Relaxed structures from a DFT study of interstitial C in AlN (P63mc)

They can include metastable forms and reference structures, such as a clean host or a free molecule. Learned potentials proposed many of the starting structures, and made any amorphous part.

A periodic cell (Al150CN150, charge +2), relaxed in HSE06:
301
Lattice="15.5237 0 0 -7.7618 13.4439 0 0 0 14.9044" pbc="T T T"
Al 4.657 6.274 1.716
N 4.657 4.414 1.79
N 3.045 7.204 1.79
N 6.268 7.204 1.789
N -0.001 1.794 1.896
N 3.101 1.787 1.896
N 6.213 1.787 1.896
N 9.314 1.794 1.896
N 12.418 1.792 1.893
N -1.552 4.48 1.896
N 1.558 4.485 1.894
N 7.755 4.485 1.894
N 10.865 4.48 1.896
N -3.105 7.171 1.894
N -0.008 7.17 1.896
N 9.321 7.17 1.896
N -4.657 9.859 1.896
N -1.554 9.859 1.896
N 1.548 9.865 1.896
N 4.657 9.851 1.894
N 7.765 9.865 1.896
N -6.209 12.547 1.894
N -3.105 12.546 1.896
N -0.002 12.547 1.894
N 3.106 12.548 1.896
N 6.208 12.548 1.896
Al 1.545 0.891 2.475
Al 4.657 0.89 2.475
Al 7.768 0.891 2.475
Al 10.869 0.898 2.478
Al 13.968 0.898 2.478
Al -0.003 3.584 2.478
Al 3.104 3.575 2.455
Al 6.21 3.575 2.455
Al 9.316 3.584 2.478
Al 12.418 3.582 2.478
Al -1.561 6.27 2.475
Al 1.543 6.278 2.455
Al 7.77 6.278 2.455
Al 10.874 6.27 2.475
Al -3.105 8.963 2.478
Al -0.006 8.966 2.475
Al 3.096 8.968 2.455
Al 6.217 8.968 2.455
Al 9.319 8.966 2.475
Al -4.657 11.651 2.478
Al -1.553 11.651 2.478
Al 1.551 11.66 2.475
Al 4.657 11.654 2.478
Al 7.762 11.66 2.475
C 4.657 6.275 3.658
N 1.542 0.892 4.374
N 4.657 0.901 4.381
N 7.771 0.892 4.374
N 10.869 0.898 4.377
N 13.968 0.898 4.377
N 0.006 3.589 4.38
N 3.106 3.581 4.376
N 6.207 3.581 4.376
N 9.307 3.589 4.38
N 12.418 3.582 4.377
N -1.561 6.267 4.374
N 1.549 6.277 4.376
N 7.764 6.277 4.376
N 10.874 6.267 4.374
N -3.105 8.961 4.377
N 0.003 8.96 4.381
N 3.1 8.963 4.376
N 6.213 8.963 4.376
N 9.31 8.96 4.381
N 4.657 11.644 4.38
N -4.659 11.652 4.377
N -1.551 11.652 4.377
N 1.554 11.662 4.374
N 7.76 11.662 4.374
N 4.656 6.273 4.832
Al -0.008 1.791 4.964
Al 3.083 1.756 4.963
Al 6.23 1.756 4.963
Al 9.321 1.791 4.964
Al 12.418 1.792 4.965
Al -1.558 4.476 4.964
Al 1.543 4.476 4.981
Al 7.77 4.476 4.981
Al 10.871 4.476 4.964
Al -3.105 7.171 4.964
Al -0.042 7.17 4.963
Al 9.356 7.17 4.963
Al -4.653 9.862 4.964
Al -1.558 9.862 4.964
Al 1.531 9.895 4.963
Al 4.657 9.869 4.981
Al 7.782 9.895 4.963
Al -6.21 12.547 4.964
Al -3.105 12.542 4.964
Al -0.001 12.547 4.964
Al 3.107 12.555 4.964
Al 6.207 12.555 4.964
Al 4.657 4.183 5.127
Al 2.846 7.319 5.127
Al 6.467 7.319 5.127
N 0 1.793 6.86
N 3.103 1.798 6.861
N 6.21 1.798 6.861
N 9.313 1.793 6.86
N 12.418 1.792 6.861
N -1.552 4.482 6.86
N 1.558 4.485 6.878
N 4.657 4.457 6.938
N 7.756 4.485 6.878
N 10.866 4.482 6.86
N -3.105 7.171 6.859
N 0.004 7.166 6.861
N 3.084 7.182 6.938
N 6.229 7.182 6.938
N 9.309 7.166 6.861
N -4.659 9.858 6.859
N -1.552 9.858 6.859
N 1.557 9.857 6.861
N 4.657 9.852 6.878
N 7.756 9.857 6.861
N -6.209 12.547 6.859
N -3.105 12.549 6.859
N -0.001 12.547 6.859
N 3.104 12.547 6.86
N 6.209 12.547 6.86
Al 10.868 0.897 7.449
Al 13.969 0.897 7.449
Al 12.418 3.583 7.449
Al -3.105 8.963 7.449
Al -4.657 11.651 7.449
Al -1.554 11.651 7.449
Al 1.546 0.892 7.451
Al 4.657 0.891 7.451
Al 7.767 0.892 7.451
Al -0.01 3.579 7.453
Al 3.078 3.566 7.508
Al 6.235 3.566 7.508
Al 9.324 3.579 7.453
Al -1.56 6.271 7.451
Al 1.522 6.261 7.508
Al 4.657 6.274 7.502
Al 7.791 6.261 7.508
Al 10.873 6.271 7.451
Al -0.005 8.965 7.451
Al 3.101 8.995 7.508
Al 6.212 8.995 7.508
Al 9.318 8.965 7.451
Al 1.551 11.659 7.451
Al 4.657 11.663 7.453
Al 7.762 11.659 7.451
N 1.551 0.896 9.345
N 4.657 0.895 9.345
N 7.762 0.896 9.345
N 10.866 0.896 9.345
N 13.971 0.896 9.345
N -0.003 3.583 9.346
N 9.316 3.583 9.346
N 12.418 3.585 9.345
N -1.553 6.273 9.345
N 10.867 6.273 9.345
N -3.105 8.962 9.344
N -0.001 8.963 9.345
N 9.314 8.963 9.345
N -4.658 11.651 9.344
N -1.553 11.651 9.344
N 1.552 11.652 9.345
N 4.657 11.655 9.346
N 7.761 11.652 9.345
N 3.102 3.583 9.387
N 6.211 3.583 9.387
N 1.549 6.273 9.386
N 4.657 6.274 9.384
N 7.764 6.273 9.386
N 3.104 8.965 9.386
N 6.21 8.965 9.386
Al -0.003 1.79 9.935
Al 3.103 1.776 9.944
Al 6.21 1.776 9.944
Al 9.316 1.79 9.935
Al 12.418 1.792 9.933
Al -1.557 4.48 9.935
Al 10.87 4.48 9.935
Al -3.105 7.172 9.933
Al -0.015 7.177 9.944
Al 9.329 7.177 9.944
Al -4.654 9.861 9.933
Al -1.556 9.861 9.933
Al 1.538 9.868 9.944
Al 7.775 9.868 9.944
Al -6.209 12.547 9.933
Al -3.105 12.544 9.934
Al -0.002 12.547 9.933
Al 3.103 12.551 9.935
Al 6.21 12.551 9.935
Al 1.537 4.472 9.953
Al 4.657 4.478 9.971
Al 7.777 4.472 9.953
Al 3.101 7.172 9.971
Al 6.212 7.172 9.971
Al 4.657 9.876 9.953
N -0.001 1.791 11.831
N 3.104 1.78 11.832
N 6.209 1.78 11.832
N 9.314 1.791 11.831
N 12.418 1.792 11.83
N -1.555 4.482 11.831
N 1.541 4.475 11.836
N 7.773 4.475 11.836
N 10.868 4.482 11.831
N -3.105 7.172 11.829
N -0.011 7.176 11.832
N 9.325 7.176 11.832
N -4.656 9.86 11.83
N -1.555 9.86 11.83
N 1.541 9.865 11.832
N 4.657 9.872 11.836
N 7.772 9.865 11.832
N -6.209 12.547 11.829
N -3.105 12.545 11.83
N -0.002 12.547 11.829
N 3.103 12.549 11.831
N 6.21 12.549 11.831
N 4.657 4.485 11.881
N 3.108 7.168 11.881
N 6.205 7.168 11.881
Al 1.547 0.89 12.418
Al 4.657 0.887 12.421
Al 7.766 0.89 12.418
Al 10.868 0.897 12.417
Al 13.969 0.897 12.417
Al -0.013 3.578 12.422
Al 3.083 3.566 12.402
Al 6.231 3.566 12.402
Al 9.326 3.578 12.422
Al 12.418 3.583 12.417
Al -1.561 6.272 12.418
Al 1.524 6.265 12.402
Al 7.789 6.265 12.402
Al 10.874 6.272 12.418
Al -3.105 8.963 12.416
Al -0.008 8.967 12.421
Al 3.098 8.991 12.402
Al 6.215 8.991 12.402
Al 9.322 8.967 12.421
Al -4.657 11.651 12.416
Al -1.554 11.651 12.416
Al 1.549 11.659 12.418
Al 4.657 11.666 12.422
Al 7.764 11.659 12.418
Al 4.657 6.274 12.456
N 1.545 0.891 14.316
N 4.657 0.895 14.319
N 7.768 0.891 14.316
N 10.868 0.897 14.315
N 13.969 0.897 14.315
N -0.008 3.58 14.318
N 3.075 3.56 14.291
N 6.239 3.56 14.291
N 9.322 3.58 14.318
N 12.418 3.583 14.315
N -1.561 6.271 14.315
N 1.515 6.261 14.29
N 7.798 6.261 14.29
N 10.874 6.271 14.315
N -3.105 8.963 14.315
N -0.002 8.963 14.319
N 3.097 9.001 14.29
N 6.216 9.001 14.29
N 9.315 8.963 14.319
N -4.658 11.651 14.315
N -1.553 11.651 14.315
N 1.551 11.66 14.315
N 4.657 11.661 14.318
N 7.763 11.66 14.315
N 4.657 6.274 14.45
Al 4.657 4.368 14.801
Al 3.006 7.227 14.8
Al 6.308 7.227 14.8
Al -0.006 1.789 14.901
Al 3.094 1.771 14.899
Al 6.22 1.771 14.899
Al 9.319 1.789 14.901
Al 12.418 1.792 14.899
Al -1.559 4.478 14.901
Al 1.538 4.473 14.892
Al 7.776 4.473 14.892
Al 10.872 4.478 14.901
Al -3.105 7.172 14.9
Al -0.024 7.172 14.898
Al 9.338 7.172 14.898
Al -4.653 9.861 14.901
Al -1.557 9.861 14.901
Al 1.538 9.879 14.898
Al 4.657 9.875 14.892
Al 7.775 9.879 14.898
Al -6.208 12.547 14.9
Al -3.105 12.543 14.901
Al -0.002 12.547 14.9
Al 3.104 12.554 14.901
Al 6.21 12.554 14.901

A periodic cell (Al150CN150, charge +1, net moment 1 μB), relaxed in HSE06:
301
Lattice="15.5237 0 0 -7.7618 13.4439 0 0 0 14.9044" pbc="T T T"
Al 4.659 4.474 -0.001
Al 10.868 4.483 0.001
Al -0.005 12.553 -0.001
N 5.778 1.541 1.448
N -0.021 1.798 1.889
N 3.028 1.788 1.879
N 9.401 1.798 1.894
N 12.446 1.801 1.891
N -1.547 4.487 1.895
N 1.558 4.482 1.897
N 4.66 4.503 1.911
N 10.877 4.488 1.901
N 7.81 4.554 1.894
N -3.098 7.172 1.895
N 0 7.17 1.896
N 3.095 7.177 1.893
N 6.21 7.174 1.903
N 9.334 7.19 1.891
N -4.663 9.838 1.889
N 1.553 9.847 1.893
N -1.55 9.864 1.897
N 4.654 9.858 1.897
N 7.759 9.856 1.895
N -6.221 12.541 1.893
N -3.147 12.484 1.879
N 0.02 12.54 1.911
N 3.108 12.547 1.903
N 6.206 12.547 1.895
C 6.614 2.027 2.21
Al 4.408 0.753 2.507
Al 1.493 0.889 2.479
Al 10.937 0.894 2.487
Al 13.974 0.894 2.483
Al -0.001 3.589 2.479
Al 3.102 3.585 2.487
Al 9.334 3.597 2.495
Al 12.43 3.591 2.482
Al -1.55 6.276 2.482
Al 1.548 6.275 2.482
Al 4.636 6.311 2.486
Al 7.795 6.336 2.487
Al 10.877 6.281 2.482
Al -3.102 8.961 2.479
Al -0.001 8.959 2.482
Al 3.104 8.963 2.484
Al 6.206 8.97 2.485
Al 9.313 8.966 2.483
Al -4.693 11.604 2.479
Al -1.555 11.65 2.487
Al 1.574 11.615 2.486
Al 4.661 11.646 2.485
Al 7.75 11.645 2.481
Al 8.058 0.775 2.638
Al 6.252 3.903 2.639
N 4.673 0.906 4.349
N 1.557 0.897 4.377
N 10.879 0.898 4.387
N 13.977 0.895 4.381
N 0.002 3.585 4.377
N 3.112 3.588 4.386
N 9.315 3.586 4.396
N 12.423 3.585 4.381
N -1.551 6.275 4.38
N 1.554 6.275 4.38
N 4.655 6.282 4.385
N 7.769 6.284 4.387
N 10.869 6.278 4.381
N -3.104 8.965 4.377
N 0.002 8.964 4.38
N 3.106 8.964 4.381
N 6.21 8.965 4.382
N 9.315 8.969 4.381
N 1.558 11.647 4.385
N -4.655 11.656 4.377
N -1.547 11.657 4.386
N 4.659 11.651 4.382
N 7.761 11.651 4.377
N 7.813 0.873 4.476
N 6.214 3.642 4.477
Al 0 1.796 4.969
Al 3.101 1.802 4.977
Al 6.232 1.806 4.982
Al 9.356 1.808 5.026
Al 12.433 1.796 4.975
Al -1.549 4.484 4.967
Al 1.548 4.485 4.966
Al 4.633 4.508 5.017
Al 7.796 4.511 5.026
Al 10.878 4.489 4.972
Al -3.101 7.172 4.967
Al 0 7.171 4.968
Al 3.1 7.177 4.973
Al 6.211 7.178 4.975
Al 9.324 7.181 4.975
Al -4.655 9.858 4.969
Al -1.552 9.854 4.966
Al 1.555 9.852 4.973
Al 4.657 9.86 4.971
Al 7.761 9.861 4.969
Al -6.213 12.546 4.965
Al -3.099 12.54 4.977
Al 0.01 12.515 5.017
Al 3.112 12.545 4.975
Al 6.211 12.547 4.969
N 0.001 1.795 6.862
N 3.11 1.792 6.867
N 6.211 1.794 6.872
N 9.327 1.8 6.904
N 12.423 1.794 6.869
N -1.551 4.483 6.864
N 1.55 4.483 6.861
N 4.65 4.489 6.897
N 7.774 4.489 6.904
N 10.872 4.485 6.868
N -3.103 7.171 6.864
N 0 7.171 6.865
N 3.103 7.172 6.868
N 6.21 7.171 6.87
N 9.317 7.173 6.869
N -4.655 9.859 6.862
N -1.552 9.857 6.861
N 1.553 9.857 6.868
N 4.656 9.859 6.867
N 7.761 9.859 6.865
N -6.212 12.547 6.858
N 0.003 12.538 6.897
N 3.106 12.548 6.87
N 6.209 12.548 6.865
N -3.103 12.553 6.867
Al 1.547 0.893 7.444
Al -4.663 11.649 7.444
Al 4.659 0.898 7.464
Al 7.767 0.895 7.465
Al 10.88 0.892 7.468
Al 13.974 0.895 7.453
Al -0.001 3.587 7.451
Al 3.095 3.589 7.458
Al 6.21 3.59 7.465
Al 9.33 3.594 7.478
Al 12.424 3.587 7.456
Al -1.552 6.275 7.452
Al 1.551 6.275 7.454
Al 4.655 6.286 7.466
Al 7.765 6.288 7.469
Al 10.871 6.277 7.456
Al -3.104 8.961 7.451
Al 0 8.961 7.454
Al 3.105 8.963 7.457
Al 6.209 8.966 7.455
Al 9.314 8.966 7.453
Al -1.554 11.642 7.457
Al 1.562 11.644 7.466
Al 4.659 11.65 7.455
Al 7.76 11.65 7.45
N 1.542 0.892 9.336
N 13.969 0.895 9.348
N -0.002 3.585 9.347
N 3.096 3.589 9.345
N -1.553 6.274 9.349
N -3.106 8.961 9.347
N 9.311 8.962 9.348
N -4.666 11.646 9.336
N -1.553 11.643 9.345
N 7.757 11.649 9.346
N 4.655 0.895 9.364
N 7.759 0.897 9.366
N 10.871 0.892 9.359
N 6.208 3.582 9.366
N 9.32 3.589 9.364
N 12.419 3.585 9.352
N 1.551 6.274 9.35
N 4.655 6.28 9.356
N 7.76 6.281 9.359
N 10.867 6.274 9.352
N -0.001 8.962 9.35
N 3.103 8.962 9.353
N 6.207 8.963 9.351
N 1.557 11.647 9.356
N 4.656 11.65 9.351
Al -0.006 1.793 9.93
Al 3.083 1.798 9.912
Al 6.208 1.792 9.948
Al 9.323 1.795 9.933
Al 12.422 1.794 9.939
Al -1.553 4.482 9.936
Al 1.545 4.484 9.937
Al 4.646 4.487 9.927
Al 7.768 4.489 9.933
Al 10.873 4.485 9.944
Al -3.104 7.17 9.936
Al -0.002 7.169 9.936
Al 3.1 7.172 9.941
Al 6.207 7.175 9.943
Al 9.316 7.173 9.939
Al -4.66 9.854 9.93
Al -1.554 9.852 9.937
Al 1.551 9.855 9.941
Al 4.656 9.858 9.938
Al 7.759 9.858 9.934
Al -6.216 12.544 9.926
Al -3.111 12.526 9.912
Al 0 12.536 9.927
Al 3.107 12.544 9.942
Al 6.207 12.546 9.934
N -0.013 1.794 11.826
N 3.067 1.802 11.796
N 9.323 1.795 11.827
N 12.417 1.794 11.834
N -1.555 4.482 11.833
N 1.546 4.483 11.834
N 4.643 4.488 11.822
N 7.768 4.488 11.827
N 10.867 4.482 11.84
N -3.106 7.168 11.833
N -0.002 7.169 11.834
N 3.1 7.17 11.838
N 6.205 7.169 11.839
N 9.314 7.168 11.835
N -4.663 9.848 11.826
N -1.554 9.853 11.834
N 1.55 9.855 11.838
N 4.654 9.857 11.835
N 7.757 9.856 11.831
N -6.217 12.544 11.823
N -3.116 12.51 11.796
N -0.002 12.533 11.822
N 3.101 12.545 11.838
N 6.204 12.546 11.831
N 6.197 1.786 11.877
Al 4.588 0.856 12.315
Al 1.531 0.892 12.406
Al 7.792 0.874 12.376
Al 10.872 0.894 12.417
Al 13.965 0.893 12.415
Al -0.005 3.584 12.417
Al 3.096 3.585 12.41
Al 6.205 3.623 12.376
Al 9.317 3.587 12.418
Al 12.42 3.586 12.421
Al -1.554 6.273 12.419
Al 1.547 6.274 12.42
Al 4.65 6.277 12.421
Al 7.762 6.28 12.417
Al 10.867 6.275 12.421
Al -3.108 8.959 12.417
Al -0.003 8.959 12.42
Al 3.103 8.962 12.42
Al 6.205 8.963 12.42
Al 9.308 8.96 12.415
Al -4.672 11.635 12.406
Al -1.558 11.644 12.41
Al 1.552 11.644 12.421
Al 4.655 11.649 12.42
Al 7.754 11.647 12.414
N 4.553 0.837 14.176
N 1.524 0.888 14.303
N 7.766 0.891 14.279
N 10.865 0.894 14.315
N 13.962 0.892 14.311
N -0.002 3.584 14.316
N 3.107 3.578 14.317
N 6.206 3.592 14.279
N 9.31 3.583 14.323
N 12.418 3.586 14.319
N -1.553 6.274 14.316
N 1.55 6.271 14.318
N 4.655 6.267 14.323
N 7.758 6.274 14.315
N 10.866 6.273 14.319
N -3.107 8.962 14.316
N -0.004 8.962 14.318
N 3.102 8.961 14.317
N 6.204 8.96 14.319
N 9.305 8.957 14.311
N -4.679 11.632 14.303
N 4.651 11.648 14.319
N 7.75 11.645 14.313
N -1.557 11.658 14.317
N 1.545 11.653 14.323
Al 6.132 1.748 14.486
Al -0.016 1.792 14.894
Al 3.074 1.779 14.868
Al 9.317 1.791 14.893
Al 12.419 1.794 14.897
Al -1.553 4.483 14.901
Al 1.55 4.48 14.901
Al 7.761 4.485 14.893
Al -3.103 7.169 14.901
Al -0.003 7.169 14.902
Al 3.1 7.17 14.898
Al 6.207 7.17 14.901
Al 9.315 7.17 14.897
Al -4.666 9.846 14.894
Al -1.555 9.858 14.901
Al 1.549 9.855 14.898
Al 4.653 9.857 14.902
Al 7.756 9.855 14.899
Al -6.224 12.54 14.891
Al -3.132 12.528 14.868
Al 3.103 12.546 14.901
Al 6.203 12.546 14.899

A periodic cell (Al150CN150, net moment 2 μB), relaxed in HSE06:
301
Lattice="15.5237 0 0 -7.7618 13.4439 0 0 0 14.9044" pbc="T T T"
Al -1.552 4.483 0.001
Al 1.556 4.476 -0.001
Al 4.668 4.466 0.005
Al 10.863 4.48 0.005
Al -3.104 7.17 0.001
Al -0.001 7.17 0.001
Al 6.208 7.167 0
Al -1.555 9.866 -0.001
Al 4.654 9.857 0.001
Al 3.1 12.549 0
Al -0.009 12.565 0.005
N 5.754 1.532 1.377
N -0.021 1.796 1.893
N 3.025 1.788 1.889
N 9.39 1.79 1.898
N 12.441 1.799 1.894
N -1.549 4.486 1.899
N 1.558 4.482 1.899
N 4.665 4.5 1.913
N 7.797 4.549 1.898
N 10.87 4.484 1.905
N -3.099 7.171 1.899
N 0 7.171 1.899
N 3.098 7.176 1.896
N 6.209 7.177 1.904
N 9.33 7.187 1.894
N -4.665 9.839 1.893
N -1.549 9.864 1.899
N 1.554 9.851 1.896
N 4.655 9.858 1.9
N 7.758 9.856 1.898
N -6.224 12.54 1.896
N -3.149 12.483 1.889
N 0.02 12.546 1.913
N 3.11 12.545 1.904
N 6.205 12.547 1.898
C 6.461 1.938 2.392
Al 4.478 0.794 2.498
Al 1.504 0.89 2.485
Al 10.921 0.895 2.491
Al 13.972 0.895 2.486
Al 0.001 3.587 2.48
Al 3.109 3.578 2.488
Al 9.315 3.586 2.495
Al 12.424 3.589 2.484
Al -1.55 6.276 2.484
Al 1.551 6.274 2.483
Al 4.643 6.299 2.489
Al 7.787 6.322 2.491
Al 10.872 6.277 2.484
Al -3.103 8.964 2.48
Al -0.001 8.962 2.483
Al 3.104 8.963 2.485
Al 6.206 8.968 2.488
Al 9.313 8.965 2.486
Al -4.687 11.613 2.485
Al 1.567 11.628 2.489
Al 4.659 11.647 2.488
Al 7.752 11.646 2.483
Al -1.556 11.659 2.488
Al 7.989 0.814 2.64
Al 6.251 3.823 2.639
N 1.543 0.895 4.384
N 4.626 0.879 4.378
N 10.892 0.897 4.391
N 13.976 0.895 4.383
N 0.002 3.586 4.379
N 3.112 3.589 4.39
N 9.318 3.588 4.399
N 12.425 3.586 4.384
N -1.55 6.276 4.383
N 1.553 6.277 4.382
N 4.651 6.292 4.388
N 7.775 6.296 4.391
N 10.87 6.279 4.384
N -3.104 8.964 4.379
N 0.002 8.963 4.382
N 3.106 8.964 4.383
N 6.209 8.967 4.385
N 9.315 8.969 4.383
N -4.663 11.645 4.384
N 1.564 11.638 4.388
N -1.546 11.656 4.39
N 4.66 11.65 4.385
N 7.759 11.65 4.381
N 7.858 0.854 4.506
N 6.22 3.69 4.506
Al 6.233 1.807 4.857
Al -0.002 1.796 4.97
Al 3.094 1.797 4.977
Al 9.365 1.805 5.028
Al 12.435 1.796 4.977
Al -1.548 4.485 4.969
Al 1.551 4.484 4.966
Al 4.637 4.514 5.017
Al 7.797 4.52 5.028
Al 10.877 4.488 4.971
Al -3.1 7.173 4.969
Al 0.001 7.171 4.97
Al 3.1 7.178 4.974
Al 6.211 7.177 4.975
Al 9.325 7.183 4.977
Al -4.656 9.856 4.97
Al -1.551 9.857 4.966
Al 1.557 9.851 4.974
Al 4.657 9.86 4.972
Al 7.762 9.861 4.971
Al -6.214 12.546 4.966
Al -3.107 12.538 4.977
Al 0.018 12.515 5.018
Al 3.111 12.547 4.975
Al 6.21 12.548 4.971
N 6.212 1.794 6.82
N -0.002 1.796 6.865
N 3.101 1.796 6.87
N 9.339 1.805 6.909
N 12.427 1.796 6.873
N -1.55 4.484 6.866
N 1.547 4.486 6.862
N 4.643 4.496 6.9
N 7.785 4.497 6.909
N 10.877 4.488 6.869
N -3.102 7.172 6.866
N 0.001 7.171 6.867
N 3.102 7.174 6.871
N 6.211 7.173 6.872
N 9.32 7.176 6.873
N -4.656 9.856 6.865
N -1.552 9.853 6.862
N 1.554 9.856 6.871
N 4.657 9.859 6.87
N 7.762 9.859 6.868
N -6.213 12.546 6.86
N -3.104 12.544 6.87
N 0.005 12.529 6.9
N 3.108 12.548 6.872
N 6.209 12.548 6.868
Al 1.547 0.893 7.444
Al 4.669 0.904 7.431
Al 7.759 0.901 7.428
Al 6.212 3.581 7.428
Al -4.662 11.649 7.444
Al 10.882 0.893 7.469
Al 13.975 0.896 7.456
Al -0.001 3.587 7.453
Al 3.095 3.59 7.454
Al 9.333 3.596 7.476
Al 12.425 3.588 7.457
Al -1.551 6.275 7.454
Al 1.551 6.276 7.455
Al 4.655 6.286 7.466
Al 7.766 6.289 7.469
Al 10.872 6.278 7.457
Al -3.104 8.962 7.453
Al 0 8.962 7.455
Al 3.105 8.963 7.46
Al 6.209 8.966 7.457
Al 9.315 8.966 7.456
Al -1.553 11.641 7.454
Al 1.562 11.644 7.466
Al 4.659 11.651 7.457
Al 7.76 11.651 7.453
N 1.54 0.891 9.335
N 4.656 0.896 9.341
N 7.76 0.898 9.342
N -0.002 3.586 9.35
N 3.095 3.592 9.341
N 6.209 3.584 9.342
N -3.105 8.961 9.35
N -4.669 11.644 9.335
N -1.552 11.64 9.341
N 7.757 11.649 9.349
N 10.875 0.891 9.359
N 13.97 0.895 9.352
N 9.324 3.591 9.362
N 12.421 3.586 9.355
N -1.552 6.274 9.352
N 1.551 6.275 9.353
N 4.656 6.284 9.357
N 7.761 6.285 9.359
N 10.868 6.276 9.355
N 0 8.962 9.353
N 3.104 8.963 9.356
N 6.208 8.965 9.353
N 9.312 8.963 9.352
N 1.56 11.646 9.357
N 4.657 11.65 9.353
Al -0.004 1.793 9.933
Al 3.087 1.798 9.898
Al 6.21 1.793 9.923
Al 9.32 1.794 9.921
Al 12.422 1.794 9.942
Al -1.552 4.483 9.94
Al 1.548 4.484 9.939
Al 4.651 4.484 9.915
Al 7.765 4.486 9.921
Al 10.872 4.485 9.947
Al -3.104 7.171 9.94
Al -0.001 7.17 9.939
Al 3.102 7.172 9.943
Al 6.208 7.175 9.944
Al 9.316 7.173 9.942
Al -4.659 9.857 9.933
Al -1.553 9.855 9.939
Al 1.552 9.857 9.943
Al 4.656 9.859 9.941
Al 7.76 9.859 9.938
Al -6.214 12.546 9.928
Al -3.109 12.531 9.898
Al -0.001 12.542 9.915
Al 3.107 12.545 9.944
Al 6.208 12.547 9.938
N -0.011 1.794 11.829
N 3.067 1.804 11.78
N 6.199 1.787 11.843
N 9.323 1.796 11.816
N 12.418 1.795 11.837
N -1.554 4.482 11.837
N 1.548 4.483 11.836
N 4.645 4.487 11.811
N 7.769 4.488 11.816
N 10.868 4.483 11.842
N -3.105 7.169 11.837
N -0.001 7.17 11.837
N 3.101 7.171 11.84
N 6.206 7.17 11.84
N 9.315 7.169 11.837
N -4.662 9.85 11.829
N -1.553 9.855 11.836
N 1.55 9.856 11.84
N 4.655 9.858 11.838
N 7.758 9.857 11.835
N -6.215 12.545 11.825
N -3.114 12.51 11.78
N -0.002 12.535 11.811
N 3.102 12.546 11.84
N 6.205 12.546 11.834
Al 4.594 0.861 12.301
Al 1.539 0.895 12.409
Al 7.786 0.879 12.369
Al 10.867 0.896 12.419
Al 13.967 0.895 12.419
Al -0.003 3.584 12.421
Al 3.101 3.581 12.408
Al 6.207 3.615 12.369
Al 9.313 3.585 12.417
Al 12.419 3.586 12.425
Al -1.553 6.274 12.423
Al 1.549 6.273 12.424
Al 4.652 6.272 12.422
Al 7.762 6.275 12.419
Al 10.867 6.274 12.425
Al -3.107 8.962 12.421
Al -0.003 8.961 12.424
Al 3.103 8.962 12.424
Al 6.206 8.962 12.424
Al 9.31 8.96 12.419
Al -4.665 11.642 12.409
Al 1.548 11.649 12.422
Al 4.654 11.65 12.424
Al 7.757 11.649 12.418
Al -1.558 11.651 12.408
N 4.545 0.832 14.142
N 1.527 0.89 14.306
N 7.774 0.891 14.26
N 10.864 0.896 14.315
N 13.963 0.893 14.315
N -0.001 3.585 14.319
N 3.11 3.577 14.314
N 6.21 3.599 14.259
N 9.309 3.583 14.321
N 12.417 3.586 14.322
N -1.553 6.274 14.319
N 1.551 6.271 14.321
N 4.655 6.265 14.323
N 7.759 6.272 14.315
N 10.866 6.273 14.322
N -3.106 8.963 14.319
N -0.004 8.964 14.321
N 3.102 8.962 14.32
N 6.204 8.96 14.321
N 9.307 8.958 14.315
N -4.675 11.634 14.306
N 4.651 11.649 14.321
N 7.752 11.646 14.316
N -1.557 11.661 14.314
N 1.543 11.655 14.323
Al 6.131 1.748 14.526
Al -0.011 1.791 14.9
Al 3.092 1.774 14.879
Al 9.307 1.789 14.902
Al 12.416 1.793 14.901
Al 7.754 4.478 14.902
Al 3.103 7.167 14.902
Al 9.313 7.169 14.901
Al -4.665 9.851 14.9
Al 1.549 9.86 14.902
Al 7.758 9.855 14.903
Al -6.219 12.543 14.895
Al -3.128 12.547 14.879
Al 6.204 12.547 14.903
